Relaxed structures from a DFT study of Pd on Si's site in SiO2 (P3221)

They can include metastable forms and reference structures, such as a clean host or a free molecule. Learned potentials proposed many of the starting structures, and made any amorphous part.

A periodic cell (O96PdSi47, net moment 2 μB), relaxed in HSE06:
144
Lattice="-12.2981 4.2602 0 -2.4596 -12.7805 0 7.3788 4.2602 10.8321" pbc="T T T"
Si -6.015 -10.531 0
Si -3.578 -6.281 0
Si -8.556 -6.248 0.003
Si -10.995 -2.009 0.002
Si -6.073 -2.005 0
Si -8.569 2.3 0.008
O -9.544 -1.748 0.649
O -12.01 2.442 0.625
O -7.103 2.556 0.629
O -4.542 -10.386 0.657
O -7.135 -6.001 0.712
O -2.163 -5.964 0.696
O -4.632 -1.763 0.675
O -12.074 -5.518 1.01
O -4.642 -6.753 1.114
O -9.668 -6.695 1.085
O -7.088 -2.514 1.143
O -4.617 1.818 1.138
O -11.994 -2.483 1.171
O -2.177 -2.501 1.167
O -9.543 1.77 1.18
O -2.124 -11.367 1.406
Si -6.076 -6.523 1.805
Si -1.147 -6.514 1.82
Si -3.631 -2.288 1.825
Si -8.53 -2.242 1.8
Si -11.012 1.992 1.805
Si -6.081 2.045 1.772
Si -3.612 -10.897 1.881
Si -11.022 -6.393 1.904
O -6.575 -7.919 2.429
O -1.694 -7.91 2.405
O -11.628 -7.806 2.38
O -4.121 -3.691 2.449
O -6.587 0.657 2.411
O -9.043 -3.618 2.461
O 0.786 -3.642 2.477
O -1.776 0.565 2.538
O -8.439 -1.114 2.949
O 1.324 -1.121 2.936
O -6.023 3.154 2.941
O -3.519 -9.701 2.962
O -5.981 -5.436 2.99
O -1.052 -5.438 3.018
O -3.604 -1.206 3.022
O -10.764 -5.459 3.185
Si -7.532 -8.503 3.588
Si -2.593 -8.539 3.584
Si -5.047 -4.294 3.627
Si -0.139 -4.269 3.64
Si -7.492 0.021 3.587
Si -10.052 4.302 3.553
Si -9.879 -4.22 3.698
Si -2.701 -0.058 3.693
O -3.517 -7.389 4.224
O -8.452 -7.335 4.208
O -10.829 -3.087 4.321
O -5.97 -3.138 4.255
O -1.102 -3.141 4.265
O -3.625 1.101 4.314
O 1.321 1.135 4.281
O -8.41 1.156 4.263
O -1.644 -9.126 4.746
O -6.541 -0.627 4.715
O -4.147 3.643 4.745
O -9.064 3.674 4.658
O -4.136 -4.919 4.805
O 0.801 -4.859 4.811
O -8.889 -4.795 4.832
O -1.77 -0.672 4.853
Si -3.596 -6.307 5.416
Si -8.486 -6.248 5.402
Si -6.058 -2.002 5.395
Si -8.53 2.333 5.357
Si -3.646 2.273 5.421
Si 1.298 2.275 5.418
Si 1.334 -6.227 5.471
Si -1.199 -2.052 5.45
O -7.019 -6.112 6.035
O -2.183 2.513 6.045
O -7.083 2.692 5.98
O -2.16 -6.034 6.088
O -4.617 -1.766 6.077
O 0.258 -1.778 6.07
O 2.758 2.498 6.051
O -9.54 -1.686 6.16
O -7.086 -2.488 6.535
O 2.761 -2.411 6.524
O -7.066 6.054 6.538
O -4.586 -6.89 6.552
O 0.306 -6.762 6.589
O -2.186 -2.598 6.605
O -4.66 1.834 6.592
O 0.286 1.824 6.587
Si -6.144 2.095 7.145
Si -6.044 -6.66 7.187
Si -1.14 -6.509 7.245
Si -3.633 -2.289 7.244
Si 1.312 -2.23 7.2
Si -1.177 2.044 7.217
Si 3.779 2.011 7.197
Si -8.504 -2.264 7.255
O -6.804 0.704 7.601
O 3.275 0.625 7.84
O -1.686 0.656 7.847
O -4.167 4.764 7.824
O -1.662 -7.879 7.905
O -9.043 -3.654 7.858
O -4.209 -3.639 7.905
O 0.841 -3.612 7.88
O -5.962 -5.571 8.362
O -1.03 -5.38 8.392
O -3.504 -1.158 8.383
O 1.373 -1.103 8.35
O -6.077 3.089 8.413
O 3.842 3.12 8.364
O -1.114 3.167 8.374
O 3.926 -5.463 8.468
Si -7.427 0.02 8.913
Si 2.324 -8.532 9.02
Si -5.175 -4.332 8.994
Si -0.08 -4.252 9.042
Si -2.591 0.008 9.012
Si 2.343 0.002 9
Si -5.102 4.219 9.025
Si -0.162 4.283 9.042
O -6.356 -3.309 9.461
O 1.395 -7.393 9.675
O -1.03 -3.143 9.719
O -3.519 1.138 9.676
O 1.43 1.14 9.675
O -6.02 5.381 9.655
O -1.086 5.44 9.681
O 3.971 -3.212 9.758
O -6.112 -0.463 9.754
O 3.285 -0.677 10.115
O -1.622 -0.61 10.14
O 0.896 -4.879 10.168
O -4.248 -4.849 10.219
O -4.158 3.619 10.183
O 0.762 3.628 10.191
O 5.698 3.611 10.182
Pd -6.099 -2.027 10.824
Si 6.206 2.23 10.825

A periodic cell (O96PdSi47, charge +1, net moment 1 μB), relaxed in HSE06:
144
Lattice="-12.2981 4.2602 0 -2.4596 -12.7805 0 7.3788 4.2602 10.8321" pbc="T T T"
Pd -13.544 -6.399 0.006
Si -3.603 -6.282 0.009
Si -11.004 -2.022 0.009
Si -1.163 -2.01 0.001
Si -8.55 2.284 0.021
O -4.537 -10.344 0.626
O -12.002 2.496 0.641
O -7.089 2.545 0.641
O -7.155 -6.015 0.732
O -2.171 -6 0.682
O -9.553 -1.764 0.653
O -4.632 -1.76 0.665
O -12.105 -5.646 0.943
O -4.656 -6.753 1.129
O -9.678 -6.749 1.064
O -7.089 -2.519 1.138
O -4.597 1.822 1.137
O -12.008 -2.518 1.169
O -2.171 -2.477 1.167
O -9.544 1.783 1.184
O -2.117 -11.158 1.527
Si -6.087 -6.523 1.826
Si -1.159 -6.532 1.819
Si -8.528 -2.251 1.798
Si -3.631 -2.278 1.817
Si -11.013 1.99 1.812
Si -6.064 2.031 1.782
Si -3.708 -10.797 1.924
Si -11.01 -6.477 1.902
O -11.634 -7.86 2.402
O -1.705 -7.932 2.414
O -4.12 -3.678 2.444
O 0.772 -3.655 2.444
O -6.57 0.641 2.415
O -6.571 -7.921 2.458
O -9.047 -3.628 2.458
O -1.78 0.608 2.513
O -8.43 -1.126 2.95
O -3.618 -9.625 3.006
O -5.984 -5.426 3
O -1.067 -5.445 3.004
O -3.594 -1.186 3.01
O 1.322 -1.142 2.967
O -6.01 3.136 2.953
O -10.826 -5.437 3.1
Si -7.532 -8.515 3.608
Si -2.615 -8.506 3.615
Si -5.053 -4.273 3.621
Si -0.147 -4.276 3.619
Si -7.488 0.013 3.587
Si -10.05 4.264 3.605
Si -9.915 -4.225 3.67
Si -2.691 -0.045 3.682
O -8.472 -7.355 4.215
O -3.508 -7.333 4.238
O -5.985 -3.115 4.235
O -1.093 -3.134 4.245
O -8.418 1.149 4.248
O -10.873 -3.102 4.295
O -3.61 1.11 4.315
O 1.333 1.125 4.298
O -6.544 -0.612 4.738
O -9.054 3.652 4.706
O -1.681 -9.146 4.755
O -4.144 -4.871 4.815
O 0.797 -4.866 4.786
O -8.959 -4.832 4.812
O -1.716 -0.647 4.807
O -4.158 3.64 4.778
Si -8.516 -6.263 5.405
Si -3.6 -6.254 5.43
Si 1.312 -6.238 5.447
Si -6.055 -1.998 5.391
Si -1.151 -2.027 5.414
Si -8.519 2.292 5.378
Si -3.636 2.269 5.439
Si 1.289 2.268 5.437
O -7.051 -6.096 6.042
O 0.313 -1.77 6.025
O -7.067 2.608 6.007
O -2.164 -5.994 6.104
O -4.609 -1.785 6.072
O -9.546 -1.718 6.12
O -2.17 2.512 6.051
O 2.751 2.512 6.059
O -7.08 -2.491 6.537
O -7.082 6.033 6.548
O -4.598 -6.842 6.558
O 0.295 -6.758 6.581
O -2.133 -2.533 6.589
O 2.785 -2.459 6.553
O -4.631 1.807 6.619
O 0.287 1.804 6.608
Si -6.061 -6.632 7.183
Si -1.147 -6.509 7.246
Si -8.518 -2.287 7.219
Si -3.588 -2.278 7.215
Si 1.32 -2.244 7.191
Si -1.178 2.034 7.231
Si 3.766 2.004 7.206
Si -6.109 2.071 7.181
O -6.717 0.669 7.709
O -9.035 -3.673 7.845
O 0.815 -3.625 7.848
O 3.253 0.617 7.836
O -1.679 -7.884 7.887
O -4.086 -3.682 7.853
O -1.701 0.647 7.857
O -4.152 4.799 7.852
O -5.965 -5.511 8.349
O 1.367 -1.125 8.349
O 3.895 -5.485 8.445
O -1.038 -5.398 8.412
O -3.523 -1.175 8.39
O -6.063 3.105 8.414
O 3.846 3.106 8.382
O -1.121 3.158 8.387
Si -5.044 -4.357 8.936
Si -7.501 0 8.929
Si 2.327 -8.538 9.014
Si -0.091 -4.252 9.026
Si -2.608 -0.001 9.018
Si 2.327 -0.008 8.998
Si -5.092 4.231 9.039
Si -0.163 4.278 9.038
O -6.166 -3.174 9.339
O 1.409 -7.384 9.662
O -1.035 -3.135 9.698
O -3.552 1.117 9.684
O 1.416 1.13 9.674
O -6.003 5.395 9.672
O -1.083 5.443 9.68
O 3.916 -3.229 9.768
O -6.22 -0.535 9.866
O 3.275 -0.683 10.114
O 0.891 -4.864 10.157
O -4.22 -4.845 10.226
O -1.653 -0.619 10.16
O -4.16 3.612 10.196
O 0.766 3.629 10.186
O 5.729 3.64 10.178
Si 1.351 -6.257 10.81
Si -1.179 -1.999 10.828
Si 1.304 2.252 10.826

A periodic cell (O96PdSi47, charge -3, net moment 1 μB), relaxed in HSE06:
144
Lattice="-12.2981 4.2602 0 -2.4596 -12.7805 0 7.3788 4.2602 10.8321" pbc="T T T"
Si -8.551 2.336 0.013
Si -5.879 -10.577 0.075
Si -8.417 -6.341 0.053
Pd -13.745 -6.035 0.435
O -11.412 -5.677 0.42
O -6.924 -6.018 0.602
O -2.137 -6.01 0.573
O -4.633 -1.792 0.645
O -9.563 -1.738 0.617
O -11.979 2.272 0.554
O -7.064 2.54 0.623
O -4.429 -10.514 0.732
O -7.099 -2.499 1.118
O -2.176 -2.533 1.142
O -4.517 -6.744 1.209
O -11.981 -2.475 1.18
O -9.508 1.764 1.187
O -4.567 1.835 1.163
O -9.275 -6.843 1.313
Si -10.853 -6.419 1.656
Si -5.991 -6.518 1.807
Si -1.164 -6.523 1.752
Si -3.62 -2.281 1.803
Si -8.548 -2.222 1.77
Si -10.994 1.948 1.785
Si -6.038 2.059 1.769
Si -3.269 -10.98 1.879
O -1.772 -11.647 2.019
O -11.581 -7.756 2.238
O -6.526 -7.894 2.439
O -1.673 -7.881 2.435
O -6.546 0.669 2.414
O -4.122 -3.66 2.471
O -9.02 -3.592 2.451
O -11.459 0.556 2.469
O -1.699 0.551 2.516
O -1.117 -5.388 2.912
O 1.231 -1.167 2.882
O -8.449 -1.07 2.89
O -5.975 3.166 2.941
O -3.428 -9.749 2.99
O -10.775 -5.477 3.026
O -5.98 -5.408 2.983
O -3.587 -1.17 2.963
Si 1.977 0.261 3.21
Si -2.564 -8.553 3.599
Si -7.485 -8.493 3.588
Si -9.92 -4.278 3.606
Si -5.051 -4.273 3.641
Si -0.153 -4.291 3.591
Si -2.648 -0.033 3.633
Si -7.517 0.066 3.556
O -1.071 -3.135 4.228
O -8.448 1.207 4.173
O -3.505 -7.408 4.256
O -8.375 -7.345 4.267
O -10.865 -3.141 4.253
O -5.977 -3.126 4.278
O -3.595 1.102 4.273
O 1.282 1.135 4.405
O -9.207 3.753 4.366
O -6.6 -0.617 4.694
O -4.081 3.638 4.724
O -1.605 -9.073 4.793
O -4.13 -4.925 4.792
O 0.72 -4.945 4.778
O -8.936 -4.822 4.775
O -1.824 -0.704 4.851
Si -8.672 2.496 5.148
Si -3.612 -6.312 5.433
Si 1.295 -6.306 5.419
Si -8.486 -6.225 5.417
Si -1.282 -2.093 5.446
Si -6.111 -1.973 5.41
Si -3.701 2.233 5.412
Si 1.278 2.302 5.468
O -7.238 2.791 5.88
O -7.051 -6.008 6.108
O -2.186 -6.021 6.133
O -9.598 -1.738 6.122
O -4.688 -1.724 6.106
O 2.726 2.533 6.136
O 0.097 -1.795 6.2
O -2.302 2.421 6.182
O 2.637 -2.303 6.33
O -4.854 1.799 6.44
O -4.635 -6.863 6.547
O 0.265 -6.866 6.527
O -2.327 -2.725 6.493
O -7.155 -2.459 6.523
O -7.082 6.067 6.535
O 0.235 1.898 6.634
Si -6.326 2.106 7.027
Si -1.134 -6.539 7.244
Si -3.712 -2.34 7.247
Si 1.293 -2.219 7.185
Si 3.78 2.014 7.226
Si -6.065 -6.59 7.25
Si -8.555 -2.22 7.273
Si -1.219 2.006 7.304
O -7.002 0.755 7.537
O -4.202 4.789 7.794
O -1.696 -7.893 7.903
O 3.229 -7.893 7.86
O -4.323 -3.652 7.909
O 0.937 -3.632 7.885
O 3.298 0.623 7.88
O -1.612 0.609 7.973
O -3.427 -1.197 8.326
O -6.147 3.114 8.281
O -0.893 -5.435 8.39
O 3.794 -5.377 8.426
O 1.411 -1.11 8.354
O 3.871 3.107 8.406
O -1.159 3.169 8.431
O -5.945 -5.585 8.466
Si -7.563 0.118 8.946
Si 2.367 -8.545 9.048
Si 2.334 0.016 9.023
Si -5.148 4.176 8.95
Si 0.058 -4.311 9.062
Si -5.279 -4.23 9.131
Si -2.556 -0.111 9.1
Si -0.187 4.287 9.059
O 3.692 -3.019 9.566
O 1.388 1.177 9.623
O -6.078 5.306 9.626
O -6.377 -3.283 9.661
O -0.913 -3.232 9.75
O -3.474 1.063 9.692
O -1.082 5.446 9.702
O 1.428 -7.452 9.75
O -6.438 -0.181 9.968
O -4.209 3.521 10.084
O 1.043 -4.937 10.178
O -4.185 -4.836 10.212
O -1.517 -0.724 10.164
O 3.216 -0.569 10.24
O 0.771 3.649 10.194
O 5.754 3.556 10.168
Si 3.769 -1.992 10.791
Si -3.632 2.197 10.801
Si 6.222 2.16 10.792
Si 1.298 2.262 10.809

A periodic cell (O96PdSi47, charge -1, net moment 1 μB), relaxed in HSE06:
144
Lattice="-12.2981 4.2602 0 -2.4596 -12.7805 0 7.3788 4.2602 10.8321" pbc="T T T"
Si -3.602 -6.294 0.021
Si -11.043 -2.038 0.026
Si -6.075 -2.013 -0.001
Si -1.248 -1.975 0.094
O -4.444 -10.406 0.285
O -11.666 -5.926 0.394
O -6.981 -6.009 0.601
O -2.15 -6.001 0.647
O -4.658 -1.779 0.718
O -9.609 -1.749 0.695
O -12.073 2.547 0.693
O -7.093 2.47 0.659
O -7.129 -2.514 1.108
O -9.585 1.784 1.13
O -4.578 1.904 1.118
O -9.386 -6.769 1.202
O -4.577 -6.766 1.214
O -12.047 -2.589 1.165
O -1.679 -10.463 1.344
O -2.219 -2.448 1.292
Si -10.892 -6.467 1.704
Pd -3.41 -11.127 1.805
Si -6.053 -6.55 1.805
Si -1.194 -6.548 1.828
Si -8.547 -2.229 1.805
Si -6.024 2.024 1.782
Si -11.018 2.05 1.805
Si -3.705 -2.318 1.906
O -11.522 -7.819 2.319
O -2.392 0.486 2.267
O -6.603 -7.936 2.397
O -4.197 -3.773 2.409
O -6.486 0.621 2.446
O -1.813 -7.861 2.492
O -9.01 -3.6 2.503
O 0.794 -3.584 2.481
O -10.882 -5.372 2.893
O -8.432 -1.07 2.916
O 1.378 -1.048 2.917
O -6.057 -5.475 3.01
O -1.046 -5.399 2.951
O -6.02 3.126 2.963
O -3.787 -1.377 3.217
O -3.518 -9.871 3.325
Si -9.957 4.357 3.517
Si -7.5 -8.545 3.589
Si -9.971 -4.262 3.612
Si -5.101 -4.335 3.624
Si -0.136 -4.256 3.613
Si -7.465 0.028 3.584
Si -2.627 -8.602 3.685
Si -2.881 -0.092 3.651
O -8.375 1.194 4.219
O 1.418 1.205 4.217
O -8.399 -7.392 4.265
O -6.01 -3.168 4.258
O -10.914 -3.134 4.261
O -1.089 -3.145 4.269
O -3.584 -7.473 4.367
O -3.752 0.979 4.486
O -8.996 3.711 4.637
O -1.716 -0.626 4.665
O -4.092 3.594 4.719
O -1.532 -9.04 4.817
O -9.069 -4.918 4.776
O -4.171 -4.946 4.788
O 0.814 -4.886 4.754
O -6.608 -0.66 4.76
Si -8.509 2.349 5.336
Si -8.513 -6.283 5.423
Si 1.304 -6.27 5.413
Si -6.094 -2.039 5.407
Si -1.193 -1.971 5.369
Si 1.344 2.304 5.397
Si -3.653 -6.314 5.468
Si -3.649 2.242 5.47
O 0.255 -1.694 6.022
O -7.083 2.656 6.016
O -7.081 -6.003 6.1
O -2.197 -6.02 6.091
O -9.55 -1.779 6.078
O -4.666 -1.768 6.09
O -2.183 2.458 6.087
O 2.803 2.456 6.062
O -2.19 -2.474 6.535
O 2.736 -2.393 6.462
O 0.314 1.79 6.533
O 0.28 -6.756 6.553
O -7.108 -2.557 6.551
O -7.049 5.973 6.578
O -4.649 -6.751 6.668
O -4.646 1.943 6.701
Si 1.29 -2.208 7.147
Si -1.16 -6.505 7.221
Si -8.539 -2.278 7.234
Si -3.623 -2.237 7.221
Si -1.131 1.999 7.209
Si 3.795 1.955 7.221
Si -6.147 2.134 7.221
Si -6.106 -6.478 7.296
O -6.732 0.739 7.742
O 0.799 -3.606 7.775
O -1.662 -7.877 7.89
O 3.219 -7.893 7.91
O -4.135 -3.597 7.908
O -1.604 0.621 7.892
O 3.277 0.575 7.865
O -4.208 4.958 7.981
O 1.367 -1.126 8.342
O -1.061 -5.364 8.352
O 3.888 -5.397 8.355
O -6.033 -5.325 8.42
O -3.508 -1.099 8.352
O -1.057 3.125 8.364
O 3.857 3.065 8.381
O -6.131 3.206 8.426
Si 2.258 -8.528 9.045
Si -0.078 -4.25 8.974
Si -7.49 0.024 8.973
Si -2.559 0.002 9.036
Si 2.325 -0.025 9.02
Si -0.135 4.26 9.03
Si -5.069 -4.209 9.073
Si -5.153 4.287 9.106
O 1.222 -7.45 9.625
O 3.859 -3.175 9.723
O -1.003 -3.117 9.655
O -3.497 1.137 9.682
O 1.421 1.138 9.666
O -1.088 5.376 9.689
O -5.972 -3.083 9.778
O -6.088 5.39 9.805
O -6.345 -0.518 9.957
O 0.891 -4.889 10.076
O -4.105 -4.886 10.174
O 3.228 -0.679 10.178
O -1.624 -0.636 10.185
O -4.219 3.594 10.224
O 0.799 3.628 10.182
O 5.633 3.638 10.225
Si 1.39 -6.282 10.758
Si -1.067 -2.007 10.819
Si -5.852 -1.808 10.792
Si -1.159 6.513 10.83

A periodic cell (O96PdSi47, charge +1, net moment 1 μB), relaxed in HSE06:
144
Lattice="-12.2981 4.2602 0 -2.4596 -12.7805 0 7.3788 4.2602 10.8321" pbc="T T T"
Pd -13.543 -6.397 0.004
Si -3.601 -6.28 0.007
Si -11.002 -2.02 0.007
Si -1.16 -2.008 -0.001
Si -8.547 2.286 0.019
O -4.534 -10.342 0.624
O -12 2.498 0.639
O -7.086 2.547 0.639
O -7.152 -6.013 0.73
O -2.169 -5.998 0.68
O -9.55 -1.762 0.651
O -4.63 -1.758 0.663
O -12.103 -5.644 0.94
O -4.654 -6.751 1.128
O -9.676 -6.747 1.063
O -7.086 -2.517 1.136
O -4.595 1.824 1.136
O -12.006 -2.516 1.168
O -2.169 -2.475 1.165
O -9.541 1.785 1.182
O -2.114 -11.155 1.526
Si -6.085 -6.521 1.825
Si -1.156 -6.53 1.817
Si -3.629 -2.275 1.815
Si -8.526 -2.249 1.796
Si -11.011 1.992 1.81
Si -6.062 2.033 1.78
Si -3.706 -10.795 1.923
Si -11.008 -6.474 1.9
O -11.632 -7.857 2.4
O -1.703 -7.929 2.412
O -4.118 -3.676 2.443
O 0.774 -3.653 2.443
O -6.567 0.643 2.413
O -6.569 -7.919 2.457
O -9.044 -3.626 2.457
O -1.778 0.61 2.512
O -8.428 -1.124 2.948
O -3.616 -9.623 3.004
O -5.982 -5.424 2.998
O -1.065 -5.443 3.003
O -3.592 -1.184 3.008
O 1.324 -1.14 2.965
O -6.007 3.139 2.951
O -10.824 -5.435 3.098
Si -7.53 -8.513 3.606
Si -2.613 -8.503 3.613
Si -5.05 -4.271 3.62
Si -0.144 -4.274 3.617
Si -7.485 0.015 3.585
Si -10.048 4.266 3.604
Si -9.913 -4.223 3.668
Si -2.689 -0.043 3.681
O -8.47 -7.352 4.214
O -3.506 -7.33 4.237
O -5.983 -3.113 4.233
O -1.091 -3.131 4.243
O -8.415 1.151 4.246
O -10.871 -3.1 4.293
O -3.607 1.112 4.313
O 1.335 1.127 4.296
O -6.542 -0.61 4.736
O -9.052 3.654 4.704
O -1.679 -9.144 4.753
O -4.141 -4.869 4.814
O 0.799 -4.864 4.784
O -8.957 -4.83 4.81
O -1.714 -0.645 4.806
O -4.156 3.642 4.777
Si -8.514 -6.261 5.404
Si -3.598 -6.252 5.429
Si 1.314 -6.236 5.445
Si -6.053 -1.995 5.389
Si -1.149 -2.025 5.412
Si -8.517 2.294 5.376
Si -3.634 2.271 5.437
Si 1.291 2.27 5.435
O -7.049 -6.093 6.041
O 0.315 -1.768 6.024
O -2.168 2.514 6.049
O -7.065 2.61 6.005
O -2.162 -5.992 6.103
O -4.607 -1.782 6.07
O -9.544 -1.716 6.119
O 2.753 2.514 6.058
O -7.078 -2.488 6.535
O -7.08 6.035 6.546
O -4.596 -6.84 6.556
O 0.297 -6.756 6.579
O -2.132 -2.532 6.587
O 2.787 -2.457 6.551
O -4.629 1.809 6.617
O 0.289 1.806 6.606
Si -6.059 -6.63 7.182
Si -1.145 -6.507 7.245
Si -8.516 -2.285 7.217
Si -3.586 -2.276 7.213
Si 1.322 -2.243 7.189
Si -1.176 2.036 7.23
Si 3.768 2.005 7.204
Si -6.107 2.073 7.18
O -6.715 0.67 7.707
O -9.033 -3.671 7.843
O 0.817 -3.623 7.846
O 3.255 0.619 7.835
O -1.677 -7.883 7.885
O -4.085 -3.68 7.851
O -1.699 0.649 7.855
O -4.151 4.8 7.85
O -5.963 -5.51 8.348
O 1.369 -1.124 8.348
O 3.897 -5.483 8.444
O -1.035 -5.397 8.41
O -3.521 -1.173 8.388
O -6.061 3.107 8.412
O 3.848 3.108 8.38
O -1.119 3.16 8.386
Si -5.042 -4.356 8.935
Si -7.499 0.002 8.927
Si 2.329 -8.536 9.012
Si -0.088 -4.25 9.024
Si -2.606 0.001 9.017
Si 2.329 -0.006 8.996
Si -5.089 4.232 9.038
Si -0.161 4.28 9.036
O -6.164 -3.174 9.338
O 1.412 -7.382 9.661
O -1.033 -3.134 9.696
O -3.55 1.119 9.682
O 1.418 1.132 9.672
O -6 5.397 9.671
O -1.081 5.445 9.678
O 3.918 -3.227 9.766
O -6.217 -0.533 9.863
O 3.277 -0.681 10.112
O 0.894 -4.862 10.155
O -4.217 -4.843 10.224
O -1.65 -0.617 10.158
O -4.157 3.614 10.194
O 0.768 3.631 10.184
O 5.732 3.642 10.176
Si 1.354 -6.255 10.808
Si -1.176 -1.997 10.826
Si 1.306 2.254 10.824

A periodic cell (O96PdSi47, net moment 2 μB), relaxed in HSE06:
144
Lattice="-12.2981 4.2602 0 -2.4596 -12.7805 0 7.3788 4.2602 10.8321" pbc="T T T"
Si -3.608 -6.301 0.018
Si -11.041 -2.036 0.026
Si -8.533 2.251 0.003
Si -1.226 -1.961 0.076
O -4.474 -10.5 0.17
O -11.76 -5.919 0.46
O -7.011 -6.019 0.616
O -2.157 -6.039 0.656
O -9.604 -1.757 0.692
O -4.647 -1.792 0.701
O -7.079 2.47 0.651
O -12.051 2.562 0.674
O -7.124 -2.518 1.105
O -4.568 1.86 1.103
O -9.435 -6.788 1.168
O -4.588 -6.792 1.201
O -12.04 -2.597 1.168
O -9.573 1.801 1.15
O -1.834 -10.453 1.28
O -2.192 -2.416 1.289
Si -10.915 -6.48 1.724
Pd -3.575 -10.842 1.805
Si -1.182 -6.556 1.831
Si -6.056 -6.545 1.805
Si -8.543 -2.237 1.805
Si -6.024 2.009 1.778
Si -11.02 2.052 1.805
Si -3.683 -2.304 1.886
O -11.565 -7.827 2.32
O -2.323 0.624 2.329
O -6.576 -7.94 2.409
O -4.156 -3.741 2.441
O -6.483 0.611 2.441
O -1.782 -7.892 2.507
O -9.01 -3.607 2.505
O 0.773 -3.586 2.46
O -10.877 -5.389 2.909
O -8.429 -1.078 2.917
O 1.352 -1.059 2.936
O -6.035 -5.456 2.993
O -1.055 -5.412 2.958
O -5.985 3.112 2.953
O -3.747 -1.293 3.15
O -3.423 -9.892 3.439
Si -9.982 4.345 3.533
Si -7.492 -8.543 3.591
Si -9.967 -4.268 3.618
Si -5.093 -4.316 3.627
Si -0.137 -4.262 3.606
Si -7.469 0.026 3.583
Si -2.847 -0.071 3.699
Si -2.559 -8.547 3.76
O -8.401 -7.391 4.245
O -6.005 -3.146 4.248
O -8.374 1.202 4.208
O 1.406 1.218 4.217
O -1.09 -3.154 4.276
O -10.926 -3.149 4.261
O -3.567 -7.449 4.373
O -3.726 1.003 4.498
O 0.82 -4.891 4.739
O -1.679 -0.63 4.662
O -4.081 3.605 4.727
O -9.014 3.71 4.651
O -9.066 -4.922 4.786
O -4.182 -4.932 4.803
O -6.605 -0.645 4.764
O -1.501 -9.028 4.884
Si -8.508 2.346 5.336
Si -8.506 -6.292 5.417
Si 1.303 -6.274 5.404
Si -6.089 -2.025 5.405
Si -1.173 -1.986 5.38
Si 1.36 2.285 5.427
Si -3.653 -6.288 5.486
Si -3.644 2.265 5.498
O 0.273 -1.701 6.024
O -7.077 2.661 6.007
O -7.068 -6.022 6.086
O -2.19 -6.008 6.087
O -9.544 -1.79 6.057
O -4.65 -1.758 6.074
O 2.824 2.418 6.067
O -2.17 2.473 6.098
O -2.184 -2.459 6.544
O 2.752 -2.409 6.471
O 0.317 1.777 6.549
O 0.282 -6.747 6.555
O -7.093 -2.547 6.556
O -7.027 5.94 6.574
O -4.639 -6.758 6.675
O -4.645 1.948 6.714
Si -1.16 -6.506 7.221
Si -8.537 -2.284 7.215
Si -3.626 -2.234 7.221
Si 1.305 -2.218 7.151
Si 3.819 1.912 7.221
Si -1.127 1.994 7.226
Si -6.153 2.143 7.221
Si -6.105 -6.497 7.291
O -6.738 0.74 7.728
O 0.799 -3.619 7.767
O -1.671 -7.875 7.887
O 3.227 -7.903 7.893
O -4.152 -3.595 7.898
O 3.293 0.539 7.868
O -1.621 0.612 7.886
O -4.204 4.936 7.971
O 3.868 -5.401 8.343
O -1.076 -5.365 8.354
O -6.038 -5.344 8.418
O -3.526 -1.109 8.368
O 1.375 -1.147 8.356
O 3.878 3.027 8.374
O -1.052 3.113 8.384
O -6.14 3.203 8.435
Si -7.513 0.031 8.943
Si 2.266 -8.552 9.014
Si -0.102 -4.238 8.955
Si -2.575 0.004 9.036
Si 2.329 -0.036 9.024
Si -0.132 4.257 9.037
Si -5.068 -4.234 9.061
Si -5.152 4.284 9.105
O 1.195 -7.471 9.557
O -1.012 -3.101 9.638
O 3.842 -3.181 9.715
O -3.513 1.141 9.677
O 1.422 1.134 9.655
O -1.089 5.367 9.703
O -5.989 -3.118 9.78
O -6.08 5.404 9.79
O -6.379 -0.529 9.943
O 0.86 -4.893 10.069
O -4.097 -4.89 10.166
O 3.227 -0.677 10.197
O -1.646 -0.629 10.194
O -4.228 3.596 10.234
O 0.816 3.63 10.181
O 5.626 3.655 10.225
Si 1.307 -6.314 10.682
Si -5.889 -1.826 10.742
Si -1.09 -2.005 10.815
Si 1.306 2.24 10.823
